Relaxed structures: Pmc21 AlInN2(100) [wurtzite (11-20)] on Pn-3m Cu2O(111)

2 cells of AlInN2(100) on 2 of Cu2O(111), with [010] along [10-1]; the film is strained by +4.1% and −3.3% in the plane and −0.3% along its normal. The learned potential PET-MAD placed the film on the substrate, for up to three pairs of terminations. DFT then relaxed up to 6 Å on each side of the interface, with the rest of the substrate held and the rest of the film rigid, and the same atoms of each slab alone.

The strained slab of Pmc21 AlInN2(100) [wurtzite (11-20)] alone (24 Al, 24 In and 48 N atoms), relaxed in r2SCAN+rVV10:
96
Lattice="5.996 0 0 0 10.3853 0 0 0 32" pbc="T T F"
N 0.724 0.914 7.008
N 2.361 3.511 7.007
N 0.724 6.107 7.008
N 2.361 8.704 7.007
Al 2.264 0.061 7.329
Al 0.821 2.658 7.328
Al 2.264 5.254 7.329
Al 0.821 7.85 7.328
In 5.533 0.188 8.592
In 3.548 2.785 8.591
In 5.533 5.38 8.593
In 3.548 7.977 8.591
N 3.409 0.619 8.712
N 5.673 3.214 8.713
N 3.409 5.812 8.712
N 5.673 8.407 8.713
Al 2.478 0.127 10.345
N 0.731 0.845 10.298
Al 0.608 2.715 10.343
N 2.352 3.448 10.294
Al 2.478 5.319 10.345
N 0.731 6.038 10.298
Al 0.608 7.907 10.343
N 2.352 8.641 10.294
In 5.567 0.148 11.952
N 3.418 0.605 11.951
In 3.513 2.775 11.95
N 5.667 3.17 11.95
In 5.567 5.341 11.952
N 3.418 5.798 11.951
In 3.513 7.968 11.95
N 5.667 8.362 11.95
Al 2.489 0.135 13.59
N 0.738 0.841 13.591
Al 0.593 2.707 13.59
N 2.33 3.462 13.59
Al 2.489 5.328 13.59
N 0.738 6.034 13.591
Al 0.593 7.9 13.59
N 2.33 8.655 13.59
In 5.567 0.148 15.231
N 3.418 0.605 15.23
In 3.513 2.775 15.229
N 5.667 3.17 15.229
In 5.567 5.341 15.231
N 3.418 5.798 15.23
In 3.513 7.968 15.229
N 5.667 8.362 15.229
Al 2.489 0.135 16.869
N 0.738 0.841 16.87
Al 0.593 2.707 16.869
N 2.33 3.462 16.869
Al 2.489 5.328 16.869
N 0.738 6.034 16.87
Al 0.593 7.9 16.869
N 2.33 8.655 16.869
In 5.567 0.148 18.509
N 3.418 0.605 18.509
In 3.513 2.775 18.508
N 5.667 3.17 18.508
In 5.567 5.341 18.509
N 3.418 5.798 18.509
In 3.513 7.968 18.508
N 5.667 8.362 18.508
Al 2.489 0.135 20.148
N 0.738 0.841 20.149
Al 0.593 2.707 20.148
N 2.33 3.462 20.148
Al 2.489 5.328 20.148
N 0.738 6.034 20.149
Al 0.593 7.9 20.148
N 2.33 8.655 20.148
In 5.567 0.167 21.785
N 3.411 0.595 21.774
In 3.506 2.772 21.776
N 5.664 3.184 21.771
In 5.567 5.36 21.785
N 3.411 5.788 21.774
In 3.506 7.965 21.776
N 5.664 8.377 21.771
Al 2.502 0.146 23.436
Al 0.577 2.741 23.434
Al 2.502 5.338 23.436
Al 0.577 7.934 23.434
N 0.762 0.876 23.454
N 2.316 3.473 23.451
N 0.762 6.069 23.454
N 2.316 8.666 23.451
In 5.481 0.116 24.959
N 3.453 0.64 24.98
In 3.593 2.711 24.953
N 5.618 3.239 24.973
In 5.481 5.309 24.959
N 3.453 5.832 24.98
In 3.593 7.904 24.953
N 5.618 8.432 24.973

The interface (24 Al, 72 Cu, 24 In, 48 N and 36 O atoms), relaxed in r2SCAN+rVV10:
204
Lattice="5.996 0 0 0 10.3853 0 0 0 53.76" pbc="T T F"
O 2.999 1.243 6.817
O 0.001 6.436 6.817
Cu 1.519 0.443 7.471
Cu 4.487 0.474 7.488
Cu 2.973 2.923 7.483
Cu 4.517 5.636 7.471
Cu 1.489 5.667 7.488
Cu 5.971 8.116 7.483
Cu 0.066 2.376 7.7
Cu 3.064 7.569 7.7
O 2.997 4.707 7.973
O 5.995 9.9 7.973
O 5.98 3.453 9.263
O 2.982 8.646 9.263
Cu 3.002 4.97 9.812
Cu 5.988 5.177 9.841
Cu 0.004 10.162 9.812
Cu 2.99 10.37 9.841
Cu 1.473 2.617 9.935
Cu 4.5 2.603 9.928
Cu 1.502 7.796 9.928
Cu 4.471 7.809 9.935
O 2.985 1.713 10.448
O 5.983 6.906 10.448
O 0 0 11.646
O 2.998 5.193 11.646
Cu 0 1.731 12.258
Cu 2.998 1.731 12.258
Cu 1.499 4.327 12.258
Cu 4.497 4.327 12.258
Cu 0 6.923 12.258
Cu 2.998 6.923 12.258
Cu 1.499 9.52 12.258
Cu 4.497 9.52 12.258
O 0 3.462 12.87
O 2.998 8.654 12.87
O 2.998 1.731 14.094
O 0 6.923 14.094
Cu 1.499 0.865 14.706
Cu 4.497 0.865 14.706
Cu 0 3.462 14.706
Cu 2.998 3.462 14.706
Cu 1.499 6.058 14.706
Cu 4.497 6.058 14.706
Cu 0 8.654 14.706
Cu 2.998 8.654 14.706
O 0 0 15.318
O 2.998 5.193 15.318
O 0 3.462 16.542
O 2.998 8.654 16.542
Cu 0 0 17.154
Cu 2.998 0 17.154
Cu 1.499 2.596 17.154
Cu 4.497 2.596 17.154
Cu 0 5.193 17.154
Cu 2.998 5.193 17.154
Cu 1.499 7.789 17.154
Cu 4.497 7.789 17.154
O 2.998 1.731 17.766
O 0 6.923 17.766
O 0 0 18.99
O 2.998 5.193 18.99
Cu 0 1.731 19.602
Cu 2.998 1.731 19.602
Cu 1.499 4.327 19.602
Cu 4.497 4.327 19.602
Cu 0 6.923 19.602
Cu 2.998 6.923 19.602
Cu 1.499 9.52 19.602
Cu 4.497 9.52 19.602
O 0 3.462 20.214
O 2.998 8.654 20.214
O 2.998 1.731 21.438
O 0 6.923 21.438
Cu 1.499 0.865 22.05
Cu 4.497 0.865 22.05
Cu 0 3.462 22.05
Cu 2.998 3.462 22.05
Cu 1.499 6.058 22.05
Cu 4.497 6.058 22.05
Cu 0 8.654 22.05
Cu 2.998 8.654 22.05
O 3 5.191 22.613
O 5.992 10.383 22.582
O 0.126 3.421 23.869
O 2.908 8.684 23.894
Cu 0.357 0.087 24.358
Cu 2.669 5.277 24.405
Cu 4.435 7.761 24.445
Cu 4.553 2.542 24.452
Cu 1.715 2.576 24.503
Cu 5.97 5.192 24.463
Cu 1.38 7.769 24.511
Cu 3.067 0.053 24.56
O 5.88 6.894 25.243
O 3.155 1.721 25.408
O 0.555 0.101 26.153
O 2.512 5.373 26.223
Cu 4.902 9.578 26.245
Cu 4.097 4.407 26.335
Cu 0.156 1.902 26.4
Cu 2.947 7.112 26.695
O 5.668 3.631 26.831
Cu 5.392 6.652 27.093
O 3.499 8.794 27.203
Cu 3.808 1.45 27.278
Cu 1.757 9.783 27.533
Cu 1.795 4.417 27.64
N 4.821 1.122 28.914
In 1.046 1.531 28.904
In 5.09 4.175 28.885
In 1.265 6.85 28.922
In 4.914 9.329 28.879
N 5.11 6.356 28.969
N 1.166 3.647 29.203
N 1.053 8.97 29.154
N 3.925 3.506 30.535
N 2.262 0.92 30.569
Al 4.004 1.635 30.554
Al 2.188 4.219 30.636
N 2.378 6.086 30.552
Al 4.108 6.83 30.553
N 3.832 8.68 30.569
Al 2.108 9.445 30.643
N 4.968 1.181 32.189
In 1.123 1.626 32.222
In 5.101 4.2 32.192
N 5.011 6.377 32.203
In 1.168 6.804 32.194
In 5.073 9.388 32.181
N 1.254 3.793 32.262
N 1.222 8.973 32.269
N 2.33 0.941 33.848
Al 4.082 1.647 33.847
N 3.922 3.513 33.846
Al 2.185 4.268 33.847
N 2.33 6.134 33.848
Al 4.082 6.84 33.847
N 3.922 8.706 33.846
Al 2.185 9.46 33.847
N 5.01 1.177 35.486
In 1.164 1.634 35.487
N 1.264 3.805 35.486
In 5.105 4.2 35.486
N 5.01 6.37 35.486
In 1.164 6.827 35.487
N 1.264 8.998 35.486
In 5.105 9.392 35.486
N 2.33 0.941 37.126
Al 4.082 1.647 37.126
N 3.922 3.513 37.125
Al 2.185 4.268 37.126
N 2.33 6.134 37.126
Al 4.082 6.84 37.126
N 3.922 8.706 37.125
Al 2.185 9.46 37.126
N 5.01 1.177 38.765
In 1.164 1.634 38.766
N 1.264 3.805 38.764
In 5.105 4.2 38.764
N 5.01 6.37 38.765
In 1.164 6.827 38.766
N 1.264 8.998 38.764
In 5.105 9.392 38.764
N 2.33 0.941 40.405
Al 4.082 1.647 40.404
N 3.922 3.513 40.404
Al 2.185 4.268 40.404
N 2.33 6.134 40.405
Al 4.082 6.84 40.404
N 3.922 8.706 40.404
Al 2.185 9.46 40.404
N 5.01 1.177 42.044
In 1.164 1.634 42.045
N 1.264 3.805 42.043
In 5.105 4.2 42.043
N 5.01 6.37 42.044
In 1.164 6.827 42.045
N 1.264 8.998 42.043
In 5.105 9.392 42.043
Al 4.072 1.654 43.645
Al 2.201 4.259 43.646
Al 4.072 6.846 43.645
Al 2.201 9.451 43.646
N 2.319 0.938 43.697
N 3.949 3.528 43.699
N 2.319 6.13 43.697
N 3.949 8.721 43.699
N 5.007 1.156 45.28
N 1.266 3.754 45.278
N 5.007 6.348 45.28
N 1.266 8.947 45.278
In 1.131 1.591 45.401
In 5.143 4.185 45.401
In 1.131 6.784 45.401
In 5.143 9.378 45.401
Al 3.857 1.712 46.651
Al 2.414 4.308 46.65
Al 3.857 6.905 46.651
Al 2.414 9.501 46.65
N 2.32 0.856 46.974
N 3.952 3.453 46.974
N 2.32 6.049 46.974
N 3.952 8.645 46.974

The strained slab of Pmc21 AlInN2(100) [wurtzite (11-20)] alone (24 Al, 24 In and 48 N atoms), relaxed in r2SCAN+rVV10:
96
Lattice="5.996 0 0 0 10.3853 0 0 0 32" pbc="T T F"
N 5.055 1.122 7.026
In 1.089 1.638 7.023
N 1.199 3.718 7.027
In 5.165 4.235 7.025
N 5.055 6.314 7.026
In 1.089 6.831 7.023
N 1.199 8.911 7.027
In 5.165 9.428 7.025
N 2.356 0.88 8.544
N 3.898 3.475 8.546
N 2.356 6.073 8.544
N 3.898 8.668 8.546
Al 4.094 1.612 8.562
Al 2.16 4.21 8.562
Al 4.094 6.805 8.561
Al 2.16 9.403 8.562
N 5 1.165 10.234
In 1.161 1.593 10.205
N 1.256 3.77 10.237
In 5.093 4.181 10.21
N 5 6.358 10.234
In 1.161 6.786 10.205
N 1.256 8.963 10.237
In 5.093 9.374 10.21
N 2.327 0.92 11.853
Al 4.078 1.626 11.852
N 3.919 3.492 11.852
Al 2.182 4.246 11.852
N 2.327 6.113 11.853
Al 4.078 6.818 11.852
N 3.919 8.684 11.852
Al 2.182 9.439 11.852
N 5.007 1.156 13.492
In 1.161 1.613 13.492
N 1.26 3.784 13.491
In 5.102 4.178 13.491
N 5.007 6.349 13.492
In 1.161 6.806 13.492
N 1.26 8.977 13.491
In 5.102 9.371 13.491
N 2.327 0.92 15.132
Al 4.078 1.626 15.131
N 3.919 3.492 15.131
Al 2.182 4.246 15.131
N 2.327 6.113 15.132
Al 4.078 6.818 15.131
N 3.919 8.684 15.131
Al 2.182 9.439 15.131
N 5.007 1.156 16.77
In 1.161 1.613 16.771
N 1.26 3.784 16.77
In 5.102 4.178 16.77
N 5.007 6.349 16.77
In 1.161 6.806 16.771
N 1.26 8.977 16.77
In 5.102 9.371 16.77
N 2.327 0.92 18.41
Al 4.078 1.626 18.41
N 3.919 3.492 18.409
Al 2.182 4.246 18.41
N 2.327 6.113 18.41
Al 4.078 6.818 18.41
N 3.919 8.684 18.409
Al 2.182 9.439 18.41
N 5.007 1.156 20.049
In 1.161 1.613 20.05
N 1.26 3.784 20.049
In 5.102 4.178 20.049
N 5.007 6.349 20.049
In 1.161 6.806 20.05
N 1.26 8.977 20.049
In 5.102 9.371 20.049
N 2.316 0.916 21.702
Al 4.068 1.632 21.65
N 3.946 3.507 21.705
Al 2.198 4.237 21.651
N 2.316 6.109 21.702
Al 4.068 6.825 21.65
N 3.946 8.699 21.705
Al 2.198 9.43 21.651
N 5.003 1.134 23.285
N 1.262 3.733 23.284
N 5.003 6.327 23.285
N 1.262 8.925 23.284
In 1.127 1.569 23.407
In 5.139 4.164 23.406
In 1.127 6.762 23.407
In 5.139 9.357 23.406
Al 3.854 1.691 24.657
Al 2.411 4.287 24.656
Al 3.854 6.883 24.657
Al 2.411 9.479 24.656
N 2.317 0.835 24.979
N 3.948 3.431 24.979
N 2.317 6.027 24.979
N 3.948 8.624 24.979
